Relaxed structures: P-1 Bi4O7(010) on Fd-3m Ge(111)

1 cell of Bi4O7(010) on 4 of Ge(111), with [100] along [1-21]; the film is strained by +3.8% and +1.8% in the plane and −1.7% along its normal. The learned potential PET-MAD placed the film on the substrate, for up to three pairs of terminations. DFT then relaxed up to 6 Å on each side of the interface, with the rest of the substrate held and the rest of the film rigid, and the same atoms of each slab alone.

The strained slab of P-1 Bi4O7(010) alone (32 Bi and 56 O atoms), relaxed in r2SCAN+rVV10:
88
Lattice="0 6.9296 0 -8.0016 0 0 0 0 38.4" pbc="T T F"
Bi -2.018 4.909 6.563
Bi -6.055 4.791 7.065
O -1.999 6.711 7.36
O -6.073 6.75 7.428
O -3.75 4.227 7.612
O -0.303 4.257 7.658
O -6.017 4.376 9.163
O -7.67 1.908 9.295
O -4.365 1.881 9.418
Bi -1.971 0.428 9.492
Bi -6.058 0.514 9.566
Bi -3.966 3.879 9.739
Bi -0.051 3.887 9.787
O -3.564 5.89 10.031
O -0.355 5.914 10.109
O -2.01 3.238 10.181
O -4.446 3.751 11.743
O -1.76 0.735 11.82
O -7.685 3.63 11.809
O -6.267 0.811 12.059
Bi -1.98 2.667 12.729
Bi -4.084 6.43 12.742
Bi -5.993 2.796 12.953
Bi -0.111 6.559 12.981
O -3.798 1.493 13.618
O -0.325 1.592 13.854
O -5.683 5.561 13.969
O -2.422 5.659 13.963
O -0.095 5.989 15.455
O -1.764 3.329 15.553
O -6.509 3.342 15.736
Bi -4.004 1.942 15.965
Bi -6.092 5.389 16.023
Bi -2.09 5.389 16.024
Bi -0.178 1.912 16.087
O -5.671 0.506 16.316
O -2.413 0.521 16.486
O -4.086 4.785 16.584
O -1.747 5.128 18.083
O -6.493 5.221 18.078
O -3.866 2.261 18.195
O -0.377 2.359 18.426
Bi -6.185 1.054 19.089
Bi -4.081 4.22 19.076
Bi -2.212 1.183 19.328
Bi -0.092 4.349 19.3
O -5.899 3.046 19.965
O -2.426 3.145 20.201
O -7.785 0.184 20.316
O -4.523 0.282 20.31
O -2.196 0.613 21.802
O -3.865 4.883 21.9
O -0.608 4.895 22.083
Bi -6.105 3.495 22.312
Bi -4.191 0.013 22.371
Bi -0.191 0.013 22.369
Bi -2.28 3.465 22.434
O -7.772 2.059 22.663
O -4.514 2.075 22.833
O -6.187 6.338 22.931
O -3.848 6.682 24.43
O -0.592 6.774 24.424
O -5.968 3.814 24.542
O -2.478 3.912 24.773
Bi -0.285 2.607 25.436
Bi -6.182 5.773 25.423
Bi -2.193 5.903 25.647
Bi -4.313 2.736 25.675
O -8.001 4.599 26.311
O -1.837 1.665 26.647
O -6.586 1.774 26.576
O -4.526 4.667 26.584
O -4.272 2.151 28.206
O -5.94 6.416 28.31
O -2.694 6.437 28.367
Bi -6.239 1.52 28.613
Bi -2.31 1.526 28.658
Bi -0.22 4.904 28.842
Bi -4.304 4.964 28.928
O -1.94 3.538 28.977
O -6.589 3.506 29.105
O -0.266 1.034 29.248
O -5.999 1.157 30.762
O -2.513 1.186 30.801
O -0.226 5.574 30.973
O -4.279 5.589 31.086
Bi -0.233 0.606 31.35
Bi -4.266 0.491 31.829

The interface (32 Bi, 56 Ge, 4 H and 56 O atoms), relaxed in r2SCAN+rVV10:
148
Lattice="0 6.9296 0 -8.0016 0 0 0 0 64" pbc="T T F"
H -5.991 1.156 7.271
H -1.99 1.156 7.271
H -7.991 4.621 7.271
H -3.99 4.621 7.271
Ge -5.992 1.157 8.812
Ge -1.992 1.157 8.812
Ge -7.993 4.622 8.812
Ge -3.992 4.622 8.812
Ge -7.994 2.312 9.592
Ge -3.993 2.312 9.592
Ge -5.993 5.776 9.592
Ge -1.992 5.776 9.592
Ge -7.994 2.311 12.037
Ge -3.993 2.311 12.037
Ge -5.994 5.775 12.037
Ge -1.993 5.775 12.037
Ge -7.995 0.001 12.859
Ge -3.994 0.001 12.859
Ge -5.994 3.465 12.859
Ge -1.994 3.465 12.859
Ge -4.001 0 15.308
Ge 0 0 15.308
Ge -6.001 3.465 15.308
Ge -2 3.465 15.308
Ge -6.001 1.155 16.124
Ge -2 1.155 16.124
Ge -4.001 4.62 16.124
Ge 0 4.62 16.124
Ge -6.001 1.155 18.574
Ge -2 1.155 18.574
Ge -4.001 4.62 18.574
Ge 0 4.62 18.574
Ge -4.001 2.31 19.391
Ge 0 2.31 19.391
Ge -6.001 5.775 19.391
Ge -2 5.775 19.391
Ge -4.001 2.31 21.841
Ge 0 2.31 21.841
Ge -6.001 5.775 21.841
Ge -2 5.775 21.841
Ge -4.001 0 22.658
Ge 0 0 22.658
Ge -6.001 3.465 22.658
Ge -2 3.465 22.658
Ge -4.021 0.002 25.124
Ge -0.001 0.036 25.106
Ge -6 3.464 25.118
Ge -2.038 3.476 25.121
Ge -0.011 4.639 25.845
Ge -2.015 1.155 25.919
Ge -6.009 1.167 25.997
Ge -4.032 4.632 25.994
Ge -0.145 4.594 28.302
Ge -2.114 0.948 28.369
Ge -5.901 1.108 28.538
Ge -3.865 4.461 28.492
Ge -0.074 2.197 28.821
Ge -5.997 5.595 28.873
Ge -3.909 2.194 29.515
Ge -1.987 5.694 29.538
Bi -1.475 2.941 31.487
Bi -7.361 6.443 31.883
O -0.931 1.002 32.163
O -5.744 0.7 32.256
O -0.006 4.005 32.507
O -3.06 3.71 32.572
O -7.265 6.083 34.005
O -5.608 3.415 34.228
Bi -5.476 0.828 34.414
O -3.91 6.155 34.386
Bi -1.664 0.496 34.505
Bi -7.6 4.004 34.605
Bi -3.614 4.09 34.556
O -3.292 1.963 34.823
O -0.019 2.002 34.944
O -1.59 4.666 35.119
O -3.962 4.184 36.617
O -7.279 4.394 36.621
O -1.366 0.263 36.663
O -5.849 0.193 36.931
Bi -3.659 1.477 37.585
Bi -1.554 5.241 37.572
Bi -7.687 1.348 37.824
Bi -5.567 5.111 37.796
O -3.373 6.415 38.461
O -7.901 6.315 38.697
O -1.996 2.248 38.806
O -5.258 2.346 38.812
O -7.67 1.918 40.298
O -1.338 4.578 40.396
O -6.083 4.565 40.579
Bi -3.578 5.966 40.808
Bi -5.666 2.518 40.865
Bi -1.664 2.518 40.867
Bi -7.754 5.995 40.93
O -5.245 0.472 41.159
O -1.987 0.456 41.329
O -3.66 3.122 41.427
O -6.067 2.687 42.92
O -1.321 2.779 42.926
O -3.441 5.646 43.038
O -7.953 5.548 43.269
Bi -3.655 3.687 43.919
Bi -5.76 6.854 43.932
Bi -7.668 3.558 44.143
Bi -1.786 6.724 44.171
O -5.474 4.861 44.808
O -2 4.762 45.044
O -4.097 0.695 45.153
O -7.359 0.793 45.159
O -1.77 0.365 46.645
O -3.439 3.025 46.743
O -0.182 3.012 46.926
Bi -7.767 0.965 47.212
Bi -3.765 0.964 47.214
Bi -5.679 4.412 47.155
Bi -1.854 4.442 47.277
O -7.346 5.848 47.506
O -4.088 5.832 47.676
O -5.761 1.569 47.774
O -0.166 1.133 49.267
O -3.422 1.226 49.273
O -5.542 4.093 49.385
O -2.052 3.995 49.616
Bi -5.756 2.134 50.266
Bi -7.861 5.3 50.279
Bi -1.767 2.004 50.49
Bi -3.887 5.171 50.518
O -7.575 3.308 51.155
O -4.064 3.217 51.422
O -6.128 6.006 51.456
O -1.474 6.206 51.471
O -3.842 5.753 52.98
O -5.434 1.484 53.126
O -2.143 1.516 53.257
Bi -1.819 6.321 53.541
Bi -5.831 6.411 53.49
Bi -7.951 2.642 53.645
Bi -3.767 2.994 53.594
O -1.557 4.253 53.728
O -7.825 0.077 53.849
O -6.166 4.335 54.104
O -2.351 6.716 55.54
O -5.407 6.424 55.593
O -7.657 2.702 55.787
O -4.449 2.486 55.952
Bi -6.095 3.916 56.212
Bi -3.941 0.536 56.608

The strained slab of P-1 Bi4O7(010) alone (32 Bi and 56 O atoms), relaxed in r2SCAN+rVV10:
88
Lattice="0 6.9296 0 -8.0016 0 0 0 0 38.4" pbc="T T F"
Bi -1.506 3.008 6.633
Bi -7.37 6.553 7.05
O -0.983 1.076 7.294
O -5.792 0.817 7.467
O -3.076 3.749 7.723
O -0.041 4.027 7.66
O -7.297 6.128 9.149
O -5.63 3.45 9.397
O -3.927 6.198 9.527
Bi -5.501 0.896 9.603
Bi -1.689 0.543 9.664
Bi -7.627 4.048 9.75
Bi -3.637 4.137 9.707
O -3.319 2.01 9.982
O -0.029 2.041 10.101
O -1.616 4.703 10.268
O -1.394 0.304 11.819
O -3.986 4.236 11.77
O -7.305 4.45 11.767
O -5.873 0.237 12.113
Bi -3.684 1.52 12.748
Bi -1.579 5.283 12.734
Bi -7.712 1.39 12.987
Bi -5.592 5.153 12.958
O -3.398 6.457 13.623
O -7.926 6.358 13.86
O -2.022 2.291 13.968
O -5.283 2.389 13.974
O -7.696 1.961 15.46
O -1.363 4.62 15.559
O -6.109 4.608 15.741
Bi -5.691 2.56 16.028
Bi -1.69 2.56 16.029
Bi -3.603 6.008 15.97
Bi -7.78 6.038 16.092
O -5.271 0.514 16.321
O -2.013 0.498 16.491
O -3.686 3.164 16.589
O -6.093 2.729 18.083
O -1.347 2.821 18.088
O -3.466 5.689 18.201
O -7.978 5.591 18.431
Bi -3.681 3.73 19.081
Bi -5.785 6.896 19.095
Bi -7.694 3.6 19.305
Bi -1.812 6.767 19.334
O -5.499 4.904 19.97
O -2.026 4.804 20.207
O -4.123 0.738 20.315
O -7.384 0.836 20.321
O -1.795 0.407 21.807
O -3.465 3.067 21.906
O -0.208 3.055 22.088
Bi -5.705 4.455 22.317
Bi -7.793 1.007 22.375
Bi -3.791 1.007 22.376
Bi -1.879 4.485 22.439
O -7.372 5.891 22.668
O -4.114 5.875 22.838
O -5.787 1.611 22.936
O -0.192 1.176 24.43
O -3.448 1.268 24.435
O -5.567 4.136 24.548
O -2.078 4.037 24.778
Bi -5.782 2.177 25.428
Bi -7.886 5.343 25.442
Bi -1.793 2.047 25.652
Bi -3.913 5.214 25.68
O -7.6 3.35 26.317
O -4.09 3.26 26.585
O -6.154 6.048 26.619
O -1.5 6.249 26.634
O -3.868 5.796 28.142
O -5.46 1.526 28.289
O -2.168 1.559 28.419
Bi -1.844 6.364 28.703
Bi -5.856 6.454 28.652
Bi -7.976 2.685 28.808
Bi -3.793 3.037 28.756
O -1.583 4.295 28.89
O -7.851 0.119 29.011
O -6.192 4.377 29.266
O -2.376 6.758 30.702
O -5.433 6.467 30.756
O -7.682 2.744 30.949
O -4.475 2.529 31.114
Bi -6.12 3.958 31.374
Bi -3.966 0.578 31.77
